Relaxed structures: Ccce AuSn4(001) on P21/m PbTi3O7(001)

2 cells of AuSn4(001) on 3 of PbTi3O7(001), with [100] along [100]; the film is strained by +0.8% and −3.2% in the plane and +1.5% along its normal. The learned potential PET-MAD placed the film on the substrate, for up to three pairs of terminations. DFT then relaxed up to 6 Å on each side of the interface, with the rest of the substrate held and the rest of the film rigid, and the same atoms of each slab alone.

The interface (8 Au, 84 O, 12 Pb, 32 Sn and 36 Ti atoms), relaxed in r2SCAN+rVV10:
172
Lattice="0 6.5848 0 -11.4238 0 0 0 0 48" pbc="T T F"
O -10.469 0.889 6.764
O -6.661 0.889 6.764
O -2.853 0.889 6.764
O -10.469 3.872 7.243
O -6.661 3.872 7.243
O -2.853 3.872 7.243
Ti -10.468 5.826 7.491
Ti -6.66 5.826 7.491
Ti -2.852 5.826 7.491
O -8.566 5.766 7.784
O -4.758 5.766 7.784
O -0.95 5.766 7.784
Ti -10.468 2.302 8.041
Ti -6.66 2.302 8.041
Ti -2.852 2.302 8.041
O -8.566 1.983 8.623
O -4.758 1.983 8.623
O -0.95 1.983 8.623
O -10.469 6.561 9.25
O -6.661 6.561 9.25
O -2.853 6.561 9.25
Ti -8.565 6.417 9.66
Ti -4.757 6.417 9.66
Ti -0.949 6.417 9.66
O -10.47 2.863 10.041
O -6.662 2.863 10.041
O -2.854 2.863 10.041
O -8.564 4.82 10.373
O -4.756 4.82 10.373
O -0.948 4.82 10.373
Ti -8.57 2.895 10.506
Ti -4.762 2.895 10.506
Ti -0.954 2.895 10.506
O -8.569 0.94 11.17
O -4.761 0.94 11.17
O -0.953 0.94 11.17
O -8.568 3.151 12.33
O -4.76 3.151 12.33
O -0.952 3.151 12.33
Pb -10.472 4.875 12.58
Pb -6.664 4.875 12.58
Pb -2.856 4.875 12.58
Ti -8.568 1.275 13.111
Ti -4.76 1.275 13.111
Ti -0.952 1.275 13.111
O -10.472 1.482 13.399
O -6.664 1.482 13.399
O -2.856 1.482 13.399
O -8.568 6.071 13.6
O -4.76 6.071 13.6
O -0.952 6.071 13.6
O -10.472 4.048 14.768
O -6.664 4.048 14.768
O -2.856 4.048 14.768
O -8.568 2.053 14.97
O -4.76 2.053 14.97
O -0.952 2.053 14.97
Ti -10.472 2.26 15.257
Ti -6.664 2.26 15.257
Ti -2.856 2.26 15.257
Pb -8.568 5.244 15.788
Pb -4.76 5.244 15.788
Pb -0.952 5.244 15.788
O -10.472 0.384 16.039
O -6.664 0.384 16.039
O -2.856 0.384 16.039
O -10.472 2.64 17.212
O -6.664 2.64 17.212
O -2.856 2.64 17.212
Ti -10.472 0.667 17.837
Ti -6.664 0.667 17.837
Ti -2.856 0.667 17.837
O -10.472 5.335 18.125
O -6.664 5.335 18.125
O -2.856 5.335 18.125
O -8.568 0.746 18.24
O -4.76 0.746 18.24
O -0.952 0.746 18.24
Ti -10.472 3.701 18.805
Ti -6.664 3.701 18.805
Ti -2.856 3.701 18.805
O -8.568 3.442 19.266
O -4.76 3.442 19.266
O -0.952 3.442 19.266
O -10.472 1.618 19.715
O -6.664 1.618 19.715
O -2.856 1.618 19.715
Ti -8.568 1.359 20.176
Ti -4.76 1.359 20.176
Ti -0.952 1.359 20.176
O -10.472 4.314 20.741
O -6.664 4.314 20.741
O -2.856 4.314 20.741
O -8.568 6.31 20.856
O -4.76 6.31 20.856
O -0.952 6.31 20.856
Ti -8.568 4.393 21.145
Ti -4.76 4.393 21.145
Ti -0.952 4.393 21.145
O -8.568 2.398 21.779
O -4.749 2.414 21.767
O -0.964 2.414 21.767
O -4.826 4.659 22.942
O -0.887 4.658 22.941
O -8.559 4.645 22.95
Pb -10.494 6.343 23.349
Pb -6.642 6.336 23.39
Pb -2.86 6.272 23.481
Ti -8.559 2.755 23.693
Ti -4.753 2.764 23.672
Ti -0.963 2.762 23.669
O -10.473 2.946 23.983
O -6.661 2.92 23.996
O -2.854 3.068 23.965
O -8.578 0.987 24.335
O -4.708 1.021 24.288
O -0.982 1.02 24.279
O -8.563 3.543 25.486
O -4.763 3.596 25.472
O -0.95 3.586 25.483
Ti -10.481 3.738 25.743
O -10.377 5.597 25.665
O -6.752 5.582 25.719
Ti -6.66 3.746 25.773
Ti -2.861 3.745 25.787
O -2.873 5.632 25.794
Pb -8.627 0.324 26.527
Pb -4.654 0.732 26.717
Pb -1.042 0.725 26.707
O -2.88 2.287 26.892
O -10.45 2.444 27.046
O -6.611 2.575 27.173
Sn -10.053 2.886 29.124
Sn -7.09 2.528 29.234
Sn -0.619 5.18 29.186
Sn -3.555 5.812 29.378
Au -11.089 0.817 30.511
Au -5.368 4.152 30.511
Sn -3.967 1.751 30.996
Sn -6.717 6.574 30.97
Sn -1.233 3.126 31.346
Sn -9.46 5.21 31.344
Sn -9.533 1.981 32.521
Sn -3.809 5.281 32.535
Sn -6.835 3.082 32.617
Sn -1.108 6.339 32.592
Au -5.314 0.881 33.47
Au -11.037 4.154 33.555
Sn -1.093 1.95 34.614
Sn -3.837 3.121 34.607
Sn -6.805 5.243 34.614
Sn -9.549 6.414 34.607
Sn -6.806 1.95 35.745
Sn -9.55 3.121 35.744
Sn -1.094 5.242 35.745
Sn -3.838 6.413 35.744
Au -11.034 0.884 36.824
Au -5.322 4.177 36.824
Sn -1.101 3.033 37.85
Sn -6.812 6.325 37.85
Sn -3.824 2.034 37.852
Sn -9.536 5.327 37.852
Sn -9.529 1.866 39.144
Sn -3.817 5.159 39.144
Sn -6.799 3.208 39.161
Sn -1.087 6.5 39.161
Au -5.321 0.879 39.871
Au -11.033 4.171 39.871
Sn -0.746 2.067 41.212
Sn -4.129 2.982 41.174
Sn -6.458 5.359 41.212
Sn -9.841 6.275 41.174

The strained slab of Ccce AuSn4(001) alone (8 Au and 32 Sn atoms), relaxed in r2SCAN+rVV10:
40
Lattice="0 6.5848 0 -11.4238 0 0 0 0 25.6" pbc="T T F"
Sn -6.353 2.023 6.776
Sn -9.838 2.973 6.824
Sn -0.824 5.412 6.827
Sn -4.11 6.263 6.8
Au -11.012 0.882 8.135
Au -5.295 4.168 8.116
Sn -1.066 3.23 8.841
Sn -3.801 1.826 8.862
Sn -9.529 5.131 8.853
Sn -6.78 6.512 8.855
Sn -9.498 2.043 10.136
Sn -6.789 3.027 10.14
Sn -3.812 5.331 10.144
Sn -1.099 6.298 10.14
Au -5.309 0.879 11.196
Au -11.015 4.168 11.192
Sn -1.078 1.94 12.246
Sn -3.821 3.111 12.239
Sn -6.79 5.232 12.246
Sn -9.533 6.403 12.239
Sn -6.791 1.94 13.377
Sn -9.534 3.11 13.376
Sn -1.079 5.232 13.377
Sn -3.822 6.403 13.376
Au -11.018 0.874 14.456
Au -5.306 4.166 14.456
Sn -3.808 2.024 15.483
Sn -1.085 3.022 15.482
Sn -9.52 5.316 15.483
Sn -6.797 6.315 15.482
Sn -9.514 1.856 16.776
Sn -6.783 3.197 16.793
Sn -3.802 5.148 16.776
Sn -1.071 6.489 16.793
Au -5.305 0.868 17.503
Au -11.017 4.161 17.503
Sn -0.73 2.056 18.844
Sn -4.114 2.972 18.806
Sn -6.442 5.349 18.844
Sn -9.825 6.264 18.806

The interface (8 Au, 84 O, 12 Pb, 32 Sn and 36 Ti atoms), relaxed in r2SCAN+rVV10:
172
Lattice="0 6.5848 0 -11.4238 0 0 0 0 48" pbc="T T F"
O -8.57 1.172 6.836
O -4.762 1.172 6.836
O -0.954 1.172 6.836
Pb -10.476 2.668 7.089
Pb -6.668 2.668 7.089
Pb -2.86 2.668 7.089
O -8.57 4.562 7.996
O -4.762 4.562 7.996
O -0.954 4.562 7.996
Ti -8.573 6.394 8.042
Ti -4.765 6.394 8.042
Ti -0.957 6.394 8.042
O -10.476 6.572 8.333
O -6.668 6.572 8.333
O -2.86 6.572 8.333
O -10.475 2.515 9.4
O -6.667 2.515 9.4
O -2.86 2.515 9.4
O -8.571 0.556 9.859
O -4.763 0.556 9.859
O -0.955 0.556 9.859
Ti -10.475 0.778 10.126
Ti -6.667 0.778 10.126
Ti -2.859 0.778 10.126
Pb -8.57 3.824 10.247
Pb -4.763 3.824 10.247
Pb -0.954 3.824 10.247
O -10.475 5.472 10.849
O -6.667 5.472 10.849
O -2.86 5.472 10.849
O -10.475 1.133 12.02
O -6.667 1.133 12.02
O -2.859 1.133 12.02
Ti -10.472 5.727 12.641
Ti -6.664 5.727 12.641
Ti -2.856 5.727 12.641
O -10.472 3.81 12.93
O -6.664 3.81 12.93
O -2.856 3.81 12.93
O -8.568 5.806 13.045
O -4.76 5.806 13.045
O -0.952 5.806 13.045
Ti -10.472 2.176 13.61
Ti -6.664 2.176 13.61
Ti -2.856 2.176 13.61
O -8.568 1.917 14.071
O -4.76 1.917 14.071
O -0.952 1.917 14.071
O -10.472 0.093 14.52
O -6.664 0.093 14.52
O -2.856 0.093 14.52
Ti -8.568 6.419 14.981
Ti -4.76 6.419 14.981
Ti -0.952 6.419 14.981
O -10.472 2.789 15.546
O -6.664 2.789 15.546
O -2.856 2.789 15.546
O -8.568 4.785 15.661
O -4.76 4.785 15.661
O -0.952 4.785 15.661
Ti -8.568 2.868 15.95
Ti -4.76 2.868 15.95
Ti -0.952 2.868 15.95
O -8.568 0.895 16.574
O -4.76 0.895 16.574
O -0.952 0.895 16.574
O -8.568 3.151 17.747
O -4.76 3.151 17.747
O -0.952 3.151 17.747
Pb -10.472 4.875 17.998
Pb -6.664 4.875 17.998
Pb -2.856 4.875 17.998
Ti -8.568 1.275 18.529
Ti -4.76 1.275 18.529
Ti -0.952 1.275 18.529
O -10.472 1.482 18.816
O -6.664 1.482 18.816
O -2.856 1.482 18.816
O -8.568 6.071 19.018
O -4.76 6.071 19.018
O -0.952 6.071 19.018
O -10.472 4.048 20.186
O -6.664 4.048 20.186
O -2.856 4.048 20.186
O -8.568 2.053 20.387
O -4.76 2.053 20.387
O -0.952 2.053 20.387
Ti -10.472 2.26 20.675
Ti -6.664 2.26 20.675
Ti -2.856 2.26 20.675
Pb -8.568 5.244 21.206
Pb -4.76 5.244 21.206
Pb -0.952 5.244 21.206
O -10.472 0.384 21.456
O -6.664 0.384 21.456
O -2.856 0.384 21.456
O -10.487 2.619 22.628
O -6.676 2.618 22.617
O -2.851 2.631 22.632
Ti -10.447 0.667 23.265
Ti -6.676 0.669 23.262
Ti -2.872 0.659 23.265
O -10.455 5.324 23.48
O -6.647 5.327 23.466
O -2.903 5.325 23.518
O -8.57 0.717 23.707
O -4.761 0.736 23.688
O -0.952 0.678 23.725
Ti -10.438 3.715 24.176
Ti -6.665 3.717 24.167
Ti -2.911 3.698 24.191
O -8.573 3.522 24.623
O -4.776 3.486 24.648
O -0.966 3.578 24.616
O -10.486 1.585 25.145
O -6.665 1.591 25.142
O -2.84 1.597 25.132
Ti -0.942 1.214 25.642
Ti -4.769 1.324 25.647
Ti -8.565 1.302 25.713
O -6.68 4.349 26.029
O -10.482 4.324 26.086
O -2.864 4.319 26.144
Ti -0.961 4.318 26.342
O -4.735 6.312 26.428
Ti -8.571 4.298 26.479
Ti -4.812 4.439 26.473
O -0.95 6.249 26.49
O -8.577 6.298 26.453
O -4.72 2.527 27.077
O -0.94 2.526 27.064
O -8.556 2.573 27.086
Sn -4.124 2.594 29.148
Sn -6.157 5.024 29.083
Sn -1.196 2.104 29.189
Sn -9.161 5.588 29.249
Au -10.987 3.884 30.362
Au -5.28 0.583 30.498
Sn -9.523 1.51 30.853
Sn -0.912 6.239 30.978
Sn -6.798 2.919 31.167
Sn -3.679 4.943 31.248
Sn -9.424 4.981 32.411
Sn -3.717 1.738 32.484
Sn -1.017 2.809 32.518
Sn -6.75 6.075 32.534
Au -10.889 0.612 33.342
Au -5.237 3.897 33.45
Sn -6.707 1.691 34.512
Sn -9.45 2.862 34.506
Sn -0.995 4.983 34.512
Sn -3.738 6.154 34.506
Sn -0.996 1.691 35.643
Sn -3.739 2.861 35.643
Sn -6.708 4.983 35.643
Sn -9.451 6.154 35.643
Au -5.223 0.625 36.723
Au -10.935 3.917 36.723
Sn -9.438 1.775 37.75
Sn -6.714 2.774 37.748
Sn -3.726 5.067 37.75
Sn -1.002 6.066 37.748
Sn -3.719 1.607 39.043
Sn -9.431 4.899 39.043
Sn -0.988 2.948 39.059
Sn -6.7 6.241 39.059
Au -10.935 0.619 39.769
Au -5.223 3.912 39.769
Sn -6.359 1.807 41.11
Sn -9.743 2.723 41.072
Sn -0.648 5.1 41.11
Sn -4.031 6.016 41.072
